Relaxed crystal structures

Cs3MoO5 (Ibam), relaxed in r2SCAN+U:
{"group": "Ibam", "cell": {"a": 8.037, "b": 8.08, "c": 12.976}, "sites": [["Cs", "4a", 0, 0, 0.25], ["Cs", "8j", 0.2002, 0.3238, 0], ["Mo", "4b", 0.5, 0, 0.25], ["O", "4c", 0, 0, 0], ["O", "16k", 0.126, 0.3747, 0.3304]]}

CsRb2MoO5 (I4/mcm), relaxed in r2SCAN+U:
{"group": "I4/mcm", "cell": {"a": 7.98, "c": 12.123}, "sites": [["Cs", "4a", 0, 0, 0.25], ["Rb", "8h", 0.1875, 0.6875, 0], ["Mo", "4b", 0, 0.5, 0.25], ["O", "4c", 0, 0, 0], ["O", "16l", 0.127, 0.627, 0.3357]]}

Ca5Mo4O16(AsO4) (I41/a), relaxed in r2SCAN+U:
{"group": "I4_1/a", "origin": 1, "cell": {"a": 11.622, "c": 11.402}, "sites": [["As", "4a", 0, 0, 0], ["Mo", "16f", 0.2, 0.6008, -0.0013], ["Ca", "4b", 0, 0, 0.5], ["Ca", "16f", 0.2008, 0.5984, 0.4976], ["O", "16f", 0.1066, 0.9381, 0.0806], ["O", "16f", 0.3085, 0.5335, 0.0848], ["O", "16f", 0.0916, 0.6715, 0.081], ["O", "16f", 0.2689, 0.7089, 0.9137], ["O", "16f", 0.1327, 0.4912, 0.9147]]}

Cs7Mo3O13 (P21/m), relaxed in r2SCAN+U:
{"group": "P2_1/m", "cell": {"a": 8.599, "b": 6.475, "c": 19.945, "beta": 91.83}, "sites": [["Cs", "2e", 0.1791, 0.75, 0.0521], ["Cs", "2e", 0.5149, 0.25, 0.1201], ["Cs", "2e", 0.0102, 0.25, 0.1691], ["Cs", "2e", 0.7374, 0.75, 0.2533], ["Cs", "2e", 0.4914, 0.25, 0.3298], ["Cs", "2e", 0.9841, 0.25, 0.3751], ["Cs", "2e", 0.3398, 0.75, 0.4588], ["Mo", "2e", 0.7293, 0.75, 0.0463], ["Mo", "2e", 0.2637, 0.75, 0.2494], ["Mo", "2e", 0.7863, 0.75, 0.4558], ["O", "2e", 0.7474, 0.25, 0.2511], ["O", "2e", 0.524, 0.75, 0.0454], ["O", "2e", 0.7954, 0.75, 0.9629], ["O", "4f", 0.8018, 0.5266, 0.0879], ["O", "2e", 0.0762, 0.75, 0.2836], ["O", "2e", 0.4088, 0.75, 0.3149], ["O", "4f", 0.287, 0.527, 0.1995], ["O", "2e", 0.9908, 0.75, 0.463], ["O", "2e", 0.7076, 0.75, 0.5375], ["O", "4f", 0.7196, 0.5263, 0.4125]]}

Cs7Mo3O13 (P-1), relaxed in r2SCAN+U:
{"group": "P-1", "cell": {"a": 8.529, "b": 6.462, "c": 20.132, "alpha": 91.82, "beta": 90.79, "gamma": 91.06}, "sites": [["Cs", "2i", 0.1655, 0.7495, 0.0422], ["Cs", "2i", 0.4972, 0.2493, 0.1244], ["Cs", "2i", 0.0014, 0.2821, 0.1677], ["Cs", "2i", 0.7323, 0.7399, 0.255], ["Cs", "2i", 0.4898, 0.2322, 0.336], ["Cs", "2i", 0.9899, 0.2585, 0.3713], ["Cs", "2i", 0.3438, 0.7418, 0.4591], ["Mo", "2i", 0.7166, 0.7574, 0.047], ["Mo", "2i", 0.2448, 0.7452, 0.2531], ["Mo", "2i", 0.7905, 0.7524, 0.4556], ["O", "2i", 0.7328, 0.2355, 0.249], ["O", "2i", 0.5112, 0.766, 0.0386], ["O", "2i", 0.8027, 0.7495, 0.9669], ["O", "2i", 0.7734, 0.5345, 0.0899], ["O", "2i", 0.7881, 0.9818, 0.0909], ["O", "2i", 0.0676, 0.6368, 0.2822], ["O", "2i", 0.3996, 0.7087, 0.3112], ["O", "2i", 0.2264, 0.0151, 0.2417], ["O", "2i", 0.288, 0.6162, 0.1769], ["O", "2i", 0.9964, 0.7481, 0.4602], ["O", "2i", 0.7109, 0.7632, 0.5371], ["O", "2i", 0.7172, 0.5237, 0.4144], ["O", "2i", 0.7256, 0.9701, 0.4121]]}

Rb7Mo3O13 (P-1), relaxed in r2SCAN+U:
{"group": "P-1", "cell": {"a": 8.168, "b": 6.187, "c": 19.346, "alpha": 92.62, "beta": 91.76, "gamma": 90.26}, "sites": [["Rb", "2i", 0.161, 0.7323, 0.0417], ["Rb", "2i", 0.5037, 0.3111, 0.1219], ["Rb", "2i", 0.0013, 0.2871, 0.1682], ["Rb", "2i", 0.7193, 0.7334, 0.2611], ["Rb", "2i", 0.4823, 0.2306, 0.3385], ["Rb", "2i", 0.9839, 0.2468, 0.3683], ["Rb", "2i", 0.3487, 0.7405, 0.463], ["Mo", "2i", 0.716, 0.7877, 0.0467], ["Mo", "2i", 0.2272, 0.7476, 0.2593], ["Mo", "2i", 0.7954, 0.7497, 0.4567], ["O", "2i", 0.7143, 0.2219, 0.2438], ["O", "2i", 0.5017, 0.7578, 0.0388], ["O", "2i", 0.8042, 0.7577, 0.9637], ["O", "2i", 0.7973, 0.5855, 0.0998], ["O", "2i", 0.7722, 1.0449, 0.0833], ["O", "2i", 0.048, 0.6206, 0.2869], ["O", "2i", 0.3945, 0.6992, 0.3172], ["O", "2i", 0.1982, 0.0313, 0.2569], ["O", "2i", 0.2704, 0.6332, 0.1765], ["O", "2i", 0.0103, 0.7451, 0.4627], ["O", "2i", 0.7106, 0.768, 0.5407], ["O", "2i", 0.7176, 0.5104, 0.4137], ["O", "2i", 0.7246, 0.9726, 0.4099]]}

K7Mo3O13 (P-1), relaxed in r2SCAN+U:
{"group": "P-1", "cell": {"a": 7.854, "b": 5.961, "c": 18.6, "alpha": 92.91, "beta": 91.85, "gamma": 90.25}, "sites": [["K", "2i", 0.1602, 0.7256, 0.0454], ["K", "2i", 0.4999, 0.3347, 0.1204], ["K", "2i", -0.0077, 0.2932, 0.1698], ["K", "2i", 0.7101, 0.7341, 0.263], ["K", "2i", 0.4799, 0.231, 0.3383], ["K", "2i", 0.9824, 0.2474, 0.3681], ["K", "2i", 0.3532, 0.7416, 0.4665], ["Mo", "2i", 0.7177, 0.8062, 0.05], ["Mo", "2i", 0.2174, 0.7488, 0.2625], ["Mo", "2i", 0.7991, 0.7495, 0.4565], ["O", "2i", 0.6994, 0.2116, 0.2388], ["O", "2i", 0.4965, 0.7567, 0.0417], ["O", "2i", 0.8137, 0.7501, 0.9653], ["O", "2i", 0.8073, 0.6253, 0.1135], ["O", "2i", 0.7654, 0.0864, 0.0789], ["O", "2i", 0.0306, 0.6175, 0.2906], ["O", "2i", 0.3911, 0.6984, 0.3228], ["O", "2i", 0.1875, 0.0433, 0.2598], ["O", "2i", 0.2635, 0.6271, 0.1767], ["O", "2i", 0.0224, 0.7434, 0.4651], ["O", "2i", 0.7057, 0.7748, 0.5428], ["O", "2i", 0.7171, 0.5005, 0.4124], ["O", "2i", 0.7277, 0.9768, 0.406]]}

K7Mo3O13 (P1), relaxed in r2SCAN+U:
{"group": "P1", "cell": {"a": 7.847, "b": 6.005, "c": 10.225, "alpha": 75.21, "beta": 68.71, "gamma": 89.08}, "sites": [["K", "1a", 0.115, 0.68, 0.091], ["K", "1a", 0.3706, 0.0956, 0.2616], ["K", "1a", 0.8255, 0.078, 0.3452], ["K", "1a", 0.4429, 0.4071, 0.5311], ["K", "1a", 0.1349, 0.8491, 0.6879], ["K", "1a", 0.6098, 0.8109, 0.7339], ["K", "1a", 0.8783, 0.2553, 0.9375], ["Mo", "1a", 0.6546, 0.6852, 0.1009], ["Mo", "1a", 0.9594, 0.4369, 0.5263], ["Mo", "1a", 0.3307, 0.2468, 0.9217], ["O", "1a", 0.467, 0.8968, 0.4964], ["O", "1a", 0.4349, 0.7453, 0.1004], ["O", "1a", 0.8186, 0.7159, 0.9213], ["O", "1a", 0.6532, 0.4043, 0.2116], ["O", "1a", 0.7298, -0.1148, 0.1726], ["O", "1a", 0.7412, 0.2885, 0.5837], ["O", "1a", 0.069, 0.3144, 0.649], ["O", "1a", 0.9402, 0.7347, 0.5201], ["O", "1a", 0.0907, 0.4001, 0.3531], ["O", "1a", 0.5398, 0.274, 0.9458], ["O", "1a", 0.1455, 0.1623, 0.0933], ["O", "1a", 0.3236, 0.0463, 0.8231], ["O", "1a", 0.2893, 0.5205, 0.8277]]}

K7Mo3O13 (Cmc21), relaxed in r2SCAN+U:
{"group": "Cmc2_1", "cell": {"a": 7.783, "b": 13.744, "c": 19.287}, "sites": [["K", "4a", 0, 0.1544, 0], ["K", "4a", 0, 0.313, 0.3207], ["K", "4a", 0, 0.3194, 0.6469], ["K", "8b", 0.2417, 0.427, 0.1419], ["K", "8b", 0.2445, 0.4387, 0.8338], ["Mo", "4a", 0, 0.1571, 0.5017], ["Mo", "4a", 0, 0.1636, 0.174], ["Mo", "4a", 0, 0.1769, 0.8108], ["O", "4a", 0, 0.036, 0.5329], ["O", "4a", 0, 0.1236, 0.2611], ["O", "4a", 0, 0.1432, 0.7218], ["O", "4a", 0, 0.1579, 0.4096], ["O", "4a", 0, 0.2928, 0.1756], ["O", "4a", 0, 0.3054, 0.8151], ["O", "4a", 0, 0.4933, 0.2399], ["O", "8b", 0.1828, 0.1302, 0.854], ["O", "8b", 0.1838, 0.1186, 0.1314], ["O", "8b", 0.185, 0.2147, 0.5359]]}

Cs2K5Mo3O13 (P2/c), relaxed in r2SCAN+U:
{"group": "P2/c", "cell": {"a": 8.187, "b": 6.265, "c": 20.086, "beta": 111.64}, "sites": [["Cs", "4g", 0.4018, 0.236, 0.049], ["K", "2e", 0, 0.2801, 0.25], ["K", "4g", 0.0941, 0.2094, 0.6209], ["K", "4g", 0.3343, 0.251, 0.8362], ["Mo", "2f", 0.5, 0.2014, 0.25], ["Mo", "4g", 0.1619, 0.267, 0.4541], ["O", "2e", 0, 0.8255, 0.25], ["O", "4g", 0.0403, 0.2427, 0.035], ["O", "4g", 0.1666, 0.498, 0.4038], ["O", "4g", 0.1976, 0.0402, 0.4082], ["O", "4g", 0.334, 0.2804, 0.5397], ["O", "4g", 0.3584, 0.3617, 0.278], ["O", "4g", 0.3781, 0.0322, 0.1786]]}

RbK6Mo3O13 (P-1), relaxed in r2SCAN+U:
{"group": "P-1", "cell": {"a": 7.932, "b": 6, "c": 18.624, "alpha": 92.83, "beta": 92.1, "gamma": 89.94}, "sites": [["K", "2i", 0.1601, 0.7262, 0.0365], ["K", "2i", 0.4991, 0.3308, 0.1222], ["K", "2i", 0.9935, 0.2914, 0.1686], ["K", "2i", 0.7219, 0.733, 0.2627], ["K", "2i", 0.4827, 0.2303, 0.3373], ["K", "2i", 0.9793, 0.2436, 0.3658], ["Rb", "2i", 0.36, 0.7389, 0.4604], ["Mo", "2i", 0.7126, 0.798, 0.0501], ["Mo", "2i", 0.2216, 0.7463, 0.2561], ["Mo", "2i", 0.8005, 0.7484, 0.457], ["O", "2i", 0.7097, 0.2124, 0.2419], ["O", "2i", 0.4938, 0.7569, 0.0366], ["O", "2i", 0.8165, 0.754, 0.9671], ["O", "2i", 0.7912, 0.6029, 0.1113], ["O", "2i", 0.7611, 0.0698, 0.085], ["O", "2i", 0.0427, 0.6161, 0.2892], ["O", "2i", 0.4033, 0.6875, 0.3102], ["O", "2i", 0.1928, 0.0401, 0.2571], ["O", "2i", 0.2502, 0.6308, 0.1683], ["O", "2i", 0.0213, 0.745, 0.4644], ["O", "2i", 0.712, 0.7671, 0.544], ["O", "2i", 0.7207, 0.5031, 0.4113], ["O", "2i", 0.7256, 0.9756, 0.4076]]}
